Relaxed crystal structures

BaRh (Cmcm), relaxed in r2SCAN+rVV10:
{"group": "Cmcm", "cell": {"a": 4.85, "b": 10.506, "c": 4.655}, "sites": [["Ba", "4c", 0, 0.1478, 0.25], ["Rh", "4c", 0, 0.465, 0.25]]}

BaCu (Cmcm), relaxed in r2SCAN+rVV10:
{"group": "Cmcm", "cell": {"a": 4.44, "b": 13.209, "c": 4.433}, "sites": [["Ba", "4c", 0, 0.1336, 0.25], ["Cu", "4c", 0, 0.4567, 0.25]]}

BaCu (Cmcm), relaxed in rev-vdW-DF2:
{"group": "Cmcm", "cell": {"a": 4.485, "b": 12.587, "c": 4.506}, "sites": [["Ba", "4c", 0, 0.1362, 0.25], ["Cu", "4c", 0, 0.4496, 0.25]]}

BaIn (Cmcm), relaxed in rev-vdW-DF2:
{"group": "Cmcm", "cell": {"a": 4.473, "b": 13.576, "c": 5.183}, "sites": [["Ba", "4c", 0, 0.1464, 0.25], ["In", "4c", 0, 0.432, 0.25]]}

BaCd (Cmcm), relaxed in r2SCAN+rVV10:
{"group": "Cmcm", "cell": {"a": 4.625, "b": 12.591, "c": 5.362}, "sites": [["Ba", "4c", 0, 0.1422, 0.25], ["Cd", "4c", 0, 0.4343, 0.25]]}
